Relaxed surfaces of Ag2NiAlF7 (Imma)

Miller indices refer to the conventional cell with roughly a = 7.3 Å, b = 10.2 Å, c = 7.7 Å. A slab's termination, or an adsorbate's site, needn't be the most stable one. Unless it was free, the lattice is the bulk crystal's, which may come from another functional.

A (013) slab (20 Ag, 10 Al, 70 F and 10 Ni atoms), relaxed in r2SCAN+U with the first 44 atoms held:
110
Lattice="7.1906 0 0 3.5953 15.5304 0 0 0 26.5544" pbc="T T F"
Al 3.595 3.008 11.151
Ag 7.191 3.008 11.151
Ni 5.393 10.773 11.151
Ni 8.988 10.773 11.151
F 7.191 14.134 11.684
F 2.296 3.952 11.964
F 4.894 3.952 11.964
F 7.191 10.562 11.986
F 2.296 9.091 12.112
F 4.894 9.091 12.112
F 3.595 13.985 12.277
Ag 1.798 0.109 12.379
Ag 5.393 0.109 12.379
Al 3.595 7.875 12.379
Ag 7.191 7.875 12.379
F 3.595 1.764 12.482
F 2.296 6.658 12.647
F 4.894 6.658 12.647
F 7.191 5.187 12.773
F 4.894 11.797 12.795
F 9.487 11.797 12.795
F 7.191 1.615 13.074
Ni 1.798 4.976 13.607
Ni 5.393 4.976 13.607
Al 3.595 12.742 13.607
Ag 7.191 12.742 13.607
F 3.595 8.338 14.14
F 3.595 4.766 14.442
F 4.894 13.686 14.42
F 9.487 13.686 14.42
F 1.299 3.295 14.568
F 5.892 3.295 14.568
F 7.191 8.188 14.733
Ag 3.595 2.078 14.835
Al 7.191 2.078 14.835
Ag 5.393 9.843 14.835
Ag 8.988 9.843 14.835
F 3.595 11.498 14.938
F 1.299 0.861 15.103
F 5.892 0.861 15.103
F 7.191 14.921 15.229
F 5.892 6.001 15.251
F 8.49 6.001 15.251
F 7.191 11.349 15.531
F 6.347 4.718 6.59
Ag 4.017 4.095 7.347
F 1.723 4.736 7.318
F 1.159 2.362 7.411
F 7.139 9.991 7.416
Al 7.409 3.839 7.586
F 3.57 12.612 7.664
F 5.96 2.695 7.841
Ag 5.356 11.38 7.771
Ag 8.967 11.375 7.759
F 3.634 1.311 7.912
F 8.578 7.872 7.926
F 5.784 7.781 7.995
F 7.181 13.117 8.196
Ag 3.578 9.034 8.623
Ni 1.878 1.026 8.681
Ni 5.365 1.056 8.747
Al 7.175 8.67 8.681
F 7.22 0.652 9.248
F 7.247 4.411 9.227
Ag 2.009 6.072 9.467
F 5.899 9.667 9.578
F 8.442 9.702 9.565
F 5.917 14.9 9.617
F 8.501 14.878 9.593
Ag 5.302 6.015 9.655
F 3.646 4.183 9.769
Ag 3.602 13.598 9.829
Al 7.198 13.642 9.889
F 7.225 7.45 10.04
F 5.873 12.475 10.249
F 8.512 12.471 10.247
F 2.272 2.074 10.304
F 3.595 10.935 10.297
F 4.925 2.013 10.395
F 3.605 7.487 10.588
Ag 3.58 6.797 15.985
Al 7.198 6.924 16.064
Ni 5.409 14.705 16.078
Ni 8.96 14.736 16.082
F 7.174 2.545 16.598
F 5.853 7.897 16.873
F 8.525 7.92 16.87
F 3.588 14.554 16.892
F 5.842 12.976 16.987
F 8.459 13.039 17.029
F 3.649 2.512 17.13
Ag 5.405 4.205 17.151
Al 7.172 11.815 17.303
Ag 3.561 12.127 17.28
F 7.199 5.81 17.442
F 5.762 10.527 17.372
F 8.631 10.57 17.392
Ag 1.739 4.123 17.468
F 4.865 0.331 17.654
F 2.409 0.037 17.783
F 3.593 5.449 17.778
Al 3.464 1.307 18.378
Ni 5.509 8.96 18.435
Ni 8.866 8.982 18.435
Ag 7.028 1.083 18.524
F 3.592 9.073 18.519
F 1.988 2.076 19.019
F 7.159 11.835 19.001
F 7.19 8.716 19.269
F 4.505 1.643 19.67

A (112) slab (16 Ag, 8 Al, 56 F and 8 Ni atoms), relaxed in r2SCAN+U with the first 32 atoms held:
88
Lattice="7.2497 0 0 3.3847 11.8756 0 0 0 26.4839" pbc="T T F"
F 9.523 8.397 10.876
F 5.465 5.311 11.535
F 3.554 10.505 11.688
F 7.591 6.589 11.761
F 8.235 10.338 12.027
Ag 0.566 0.982 12.224
Ag 4.191 0.982 12.224
Ni 2.259 6.92 12.224
Al 5.884 6.92 12.224
F 3.532 3.503 12.421
F 4.176 7.251 12.686
F 0.964 3.335 12.759
F 6.303 8.529 12.912
F 2.244 5.443 13.572
F 9.068 8.134 13.742
F 5.957 1.223 13.793
Al 2.408 3.667 13.816
Ag 6.033 3.667 13.816
F 6.11 6.112 13.839
Ag 4.101 9.605 13.816
Ni 7.726 9.605 13.816
F 6.383 11.076 13.891
F 2.573 1.892 14.061
F 9.148 10.681 14.721
F 0.641 0.084 14.947
F 3.853 4 14.874
F 1.284 3.832 15.212
Ni 2.558 0.415 15.409
Al 6.183 0.415 15.409
Ag 4.25 6.353 15.409
Ag 7.875 6.353 15.409
F 7.216 8.873 15.606
F 4.165 4.788 6.207
F 5.12 9.596 7.236
F 6.653 5.614 7.275
Al 5.326 4.59 7.366
F 1.93 2.743 7.546
F 5.865 2.997 7.549
F 6.042 0.029 7.561
Ni 3.732 10.802 7.579
Ag 7.113 10.82 7.64
Ag 1.868 4.897 7.739
F 2.06 7.064 7.868
F 1.654 0.27 7.962
F 3.85 1.31 8.533
F 4.59 5.025 8.853
Ni 5.773 1.518 8.965
Al 2.138 1.696 8.963
Ag 3.936 7.565 9.028
Ag 7.631 7.196 9.308
F 3.273 9.999 9.258
F 7.659 1.935 9.457
F 7.939 9.811 9.575
F 2.563 3.154 9.919
F 5.787 0.074 10.356
F 5.398 2.845 10.402
F 2.335 0.657 10.454
Ag 7.666 4.291 10.577
F 5.691 7.707 10.569
Al 9.359 10.172 10.646
Ni 4.024 4.25 10.682
F 2.668 5.697 10.704
Ag 5.885 10.222 11.054
F 4.465 0.718 15.849
F 4.648 8.637 15.836
F 6.543 2.09 15.951
F 6.628 4.66 16.734
F 5.856 10.787 16.666
F 2.036 1.676 16.828
Ni 7.897 3.109 16.972
Al 6.016 9.034 17.002
F 2.424 6.732 17.146
F 9.874 11.619 17.061
F 6.177 7.243 17.254
Ag 9.87 9.244 17.419
Ag 4.524 2.383 17.87
F 2.119 4.063 18
F 4.292 5.224 18.115
F 7.471 9.358 18.059
Ni 6.171 5.618 18.309
F 4.839 9.203 18.302
Al 2.491 5.668 18.534
F 6.835 2.606 18.55
Ag 0.976 0.588 18.684
Ag 7.202 11.399 18.782
F 7.961 5.896 18.919
F 3.098 1.368 19.456
F 2.996 6.314 19.978

A (031) slab (16 Ag, 8 Al, 56 F and 8 Ni atoms), relaxed in r2SCAN+U with the first 28 atoms held:
88
Lattice="7.1906 0 0 3.5953 12.4552 0 0 0 26.6502" pbc="T T F"
F 7.191 2.382 11.161
F 7.191 6.008 11.345
F 5.892 8.587 11.734
F 8.49 8.587 11.734
F 1.299 0.508 12.243
F 5.892 0.508 12.243
Ag 1.798 3.318 12.53
Ag 5.393 3.318 12.53
Ag 3.595 9.546 12.53
Al 7.191 9.546 12.53
F 2.296 6.129 12.817
F 4.894 6.129 12.817
F 5.892 10.505 13.325
F 8.49 10.505 13.325
F 3.595 0.629 13.714
F 3.595 4.255 13.898
F 7.191 8.442 13.977
F 7.191 3.695 14.144
Al 3.595 6.069 14.061
Ag 7.191 6.069 14.061
Ni 5.393 12.296 14.061
Ni 8.988 12.296 14.061
F 3.595 7.882 14.224
F 3.595 11.508 14.408
F 1.299 1.633 14.797
F 5.892 1.633 14.797
F 2.296 6.008 15.305
F 4.894 6.008 15.305
F 9.527 12.257 6.951
F 7.454 8.586 7.059
F 7.166 5.773 7.487
Ag 9.149 10.194 7.537
F 7.198 2.1 7.672
F 3.478 0.706 7.946
Ni 5.391 1.309 7.945
F 4.147 9.564 7.935
Ag 3.719 7.456 7.983
Ni 1.741 1.442 8.055
F 3.574 5.305 8.106
Al 7.281 7.301 8.115
F 4.841 3.108 8.571
F 2.256 3.197 8.617
F 8.618 7.438 9.146
F 5.983 7.546 9.182
Al 3.601 4.112 9.419
Ag 7.145 4.062 9.352
Ag 5.392 10.238 9.649
F 1.296 0.586 9.725
F 5.857 0.676 9.754
F 2.299 5.003 10.318
F 4.951 4.999 10.253
F 3.627 7.549 10.704
F 3.604 2.933 10.823
F 3.573 11.229 10.883
Al 7.168 0.549 10.998
Ni 5.401 6.783 11.039
Ni 9.016 6.797 11.044
Ag 3.628 0.568 11.091
F 7.128 10.666 11.106
Ag 5.144 9.163 15.32
Ag 9.055 9.055 15.391
Al 7.199 2.588 15.585
Ag 3.61 2.528 15.677
F 5.972 11.883 15.917
F 8.523 11.686 15.98
F 1.331 3.587 16.242
F 5.908 3.606 16.268
F 7.04 9.64 16.408
F 7.19 1.534 17.05
F 7.247 6.173 17.008
F 3.637 4.536 17.183
Ni 1.811 5.248 17.213
Ni 5.451 5.311 17.193
F 3.496 9.092 17.215
Al 7.151 11.312 17.201
Ag 3.641 11.604 17.156
F 3.713 0.546 17.876
F 5.056 7.15 18.174
F 5.726 10.913 18.176
Ag 2.245 2.26 18.333
F 2.336 6.975 18.302
Ag 7.376 8.272 18.318
F 8.337 10.572 18.282
Ag 5.081 2.382 18.399
Al 3.65 8.032 18.54
F 1.525 4.212 18.821
F 5.727 4.383 18.854
F 3.655 8.752 20.005

A (310) slab (20 Ag, 10 Al, 70 F and 10 Ni atoms), relaxed in r2SCAN+U with the first 42 atoms held:
110
Lattice="7.5993 0 0 -3.7997 15.4817 0 0 0 25.8305" pbc="T T F"
F -2.205 13.96 10.849
F 0.557 3.89 10.893
Ni 1.9 5.363 11.054
Ag 5.699 5.363 11.054
Ag 0 13.104 11.054
Al 3.8 13.104 11.054
F 3.243 6.836 11.215
F 2.205 12.248 11.258
F 7.043 1.723 11.41
F -1.039 10.663 11.636
F 3.243 4.122 11.863
F 2.205 9.078 12.015
F 3.243 14.49 12.058
Ag 1.9 0.481 12.219
Ni 5.699 0.481 12.219
Ag 0 8.222 12.219
Al 3.8 8.222 12.219
F 4.356 1.954 12.38
F 5.394 7.366 12.424
F 4.356 12.322 12.576
F 1.039 5.781 12.802
F 0.557 14.721 13.028
F 5.394 4.196 13.181
F 4.356 9.608 13.224
Ag 0 3.34 13.385
Al 3.8 3.34 13.385
Ni -1.9 11.081 13.385
Ag 1.9 11.081 13.385
F -0.557 12.554 13.546
F 2.205 2.484 13.589
F 3.243 7.44 13.742
F 6.56 0.899 13.968
F -0.557 9.839 14.194
F -1.594 14.795 14.346
F 3.243 4.725 14.39
Ni 1.9 6.198 14.551
Ag 5.699 6.198 14.551
Al 0 13.939 14.551
Ag 3.8 13.939 14.551
F 0.557 7.671 14.712
F 1.594 13.083 14.755
F 4.356 2.557 14.907
F 0.927 11.502 6.535
F 3.518 4.536 6.739
F -1.369 13.207 7.061
F 0.519 8.726 7.31
Ag 2.572 9.739 7.286
F 1.144 6.239 7.587
Al -0.054 12.331 7.589
Ni 1.946 4.512 7.746
Ag 5.353 4.785 7.96
F 4.119 0.687 8.136
F -1.242 6.88 8.116
F 4.624 9.694 8.207
F 0.403 3.502 8.36
F 0.939 13.471 8.383
Al 0.366 7.541 8.614
F 6.86 1.24 8.837
Ag -1.626 15.068 8.802
Ag 4.243 7.288 8.935
F -0.509 11.371 8.917
Ni 1.835 15.209 8.872
F 2.014 8.095 9.176
F 2.895 4.82 9.384
F 3.259 13.997 9.542
F -0.489 8.75 9.702
F 5.921 3.396 9.791
F 1.515 1.688 9.892
Al -0.062 2.546 9.872
Ni -1.906 10.205 9.857
Ag 3.78 2.336 9.963
Ag 2.152 10.295 9.968
F 4.373 11.727 10.045
F 0.401 6.399 10.069
F 0.94 15.405 10.566
F 4.395 9.002 10.725
F -2.737 11.526 15.099
F 0.578 5.009 15.446
F 1.608 9.93 15.494
F 0.617 15.303 15.512
Ni 5.663 1.362 15.754
F -0.585 2.82 15.756
Al 0.033 9.079 15.762
Ag 3.871 9.254 15.903
F -1.552 8.218 15.983
F -0.567 13.126 16.02
Ag 2.3 1.519 16.062
F 2.843 6.828 16.208
F 5.903 5.022 16.502
F 7.098 0.356 16.736
F -0.549 10.453 16.749
Al -0.108 4.126 16.933
Ni -1.963 11.921 16.931
F -3.277 13.513 16.922
Ag 1.774 11.849 17.096
F 1.492 3.361 17.204
F 0.696 8.261 17.253
F 4.445 1.458 17.408
F 3.994 10.914 17.524
Ag 5.105 6.911 17.668
Ni 1.822 6.779 17.815
Ag 4.194 3.756 17.853
F 0.355 5.583 17.947
Al 3.658 14.699 17.95
Ag -0.337 14.819 18.003
F 6.587 3.383 18.221
F -1.136 12.76 18.474
F 2.222 14.032 18.501
F 3.302 5.953 18.683
F -2.787 15.326 18.952

A (301) slab (20 Ag, 10 Al, 70 F and 10 Ni atoms), relaxed in r2SCAN+U with the first 44 atoms held:
110
Lattice="10.039 0 0 -5.0195 11.9525 0 0 0 25.8293" pbc="T T F"
Al 0 3.244 10.892
Al 5.019 3.244 10.892
Ag -2.51 9.221 10.892
Ni 2.51 9.221 10.892
F 5.899 1.724 11.372
F 9.159 1.724 11.372
F 2.51 0.612 11.723
F 1.114 8.09 11.772
F 3.905 8.09 11.772
F -1.114 4.166 11.964
F 6.134 4.166 11.964
Ag 2.51 5.597 12.035
Ni 7.529 5.597 12.035
Ag 0 11.573 12.035
Ag 5.019 11.573 12.035
F -1.114 7.028 12.107
F 6.134 7.028 12.107
F 1.114 3.104 12.298
F 3.905 3.104 12.298
F 2.51 10.582 12.348
F -0.88 9.47 12.699
F 5.899 9.47 12.699
Ni 2.51 1.973 13.178
Ag 7.529 1.973 13.178
Al 0 7.95 13.178
Al 5.019 7.95 13.178
F 0.88 6.429 13.658
F 4.139 6.429 13.658
F 7.529 5.317 14.008
F 1.114 0.842 14.058
F 3.905 0.842 14.058
F 1.114 8.871 14.249
F 3.905 8.871 14.249
Ag 0 4.326 14.321
Ag 5.019 4.326 14.321
Ag -2.51 10.302 14.321
Ni 2.51 10.302 14.321
F 1.114 11.733 14.392
F 3.905 11.733 14.392
F 2.51 3.335 14.633
F -1.114 7.809 14.584
F 6.134 7.809 14.584
F -0.88 2.222 14.984
F 5.899 2.222 14.984
Ag 1.269 0.402 6.736
F -3.939 10.089 7.284
F 7.202 2.905 7.351
F -2.018 5.905 7.43
F 0.103 11.283 7.423
F 4.341 6.741 7.509
Ag 6.608 7.702 7.504
F 1.635 6.049 7.642
Ag 5.348 1.641 7.733
F 3.693 9.378 7.744
F 2.87 1.465 7.789
Ni 2.663 7.703 7.761
F 0.948 8.871 7.801
F 4.281 11.866 7.838
Ni 7.48 4.443 8.544
Ag 2.438 4.132 8.566
Al -0.057 10.088 8.633
Al 4.904 10.356 8.611
F -1.291 8.874 8.847
Ag -0.206 6.571 9.029
Ag 7.867 1.198 9.145
F -1.111 3.424 9.469
F 6.096 3.443 9.514
F 5.638 8.959 9.485
F -3.925 11.429 9.54
F -1.148 11.252 9.606
Ni 2.54 0.849 9.712
F 2.581 7.67 9.68
F 1.147 2.313 9.843
Ag 5.068 6.697 9.752
F 3.938 2.255 9.878
F 7.497 5.804 10.044
F 1.055 10.257 9.967
F 3.758 10.576 10.012
F 4.076 4.708 10.422
F 0.836 4.786 10.439
Ag 2.587 7.1 15.342
Al 0.025 0.697 15.44
Ni -2.534 6.719 15.422
Al 5.035 0.71 15.469
F -4.126 11.179 16.025
F -0.943 11.239 16.067
F 6.018 5.649 16.264
F 2.265 9.845 16.265
F 1.077 1.718 16.43
F 4.046 1.75 16.504
F -1.277 5.519 16.546
Ag -0.244 9.107 16.479
Ag 7.565 2.765 16.679
Ni 2.533 3.031 16.657
F 6.234 0.42 16.891
F 8.913 0.632 16.868
F 1.063 4.438 16.855
F -2.469 8.07 16.891
F 3.764 4.649 17.045
F 0.915 7.081 17.121
Al 0.105 5.648 17.547
Ag 5.661 9.07 17.462
Ni 2.714 11.215 17.481
Al 5.243 5.163 17.707
Ag 2.424 0.254 17.838
F 6.193 3.882 18.225
F 3.997 10.205 18.383
F 2.512 2.425 18.483
F 5.055 6.506 18.648
F -0.269 5.516 19.131
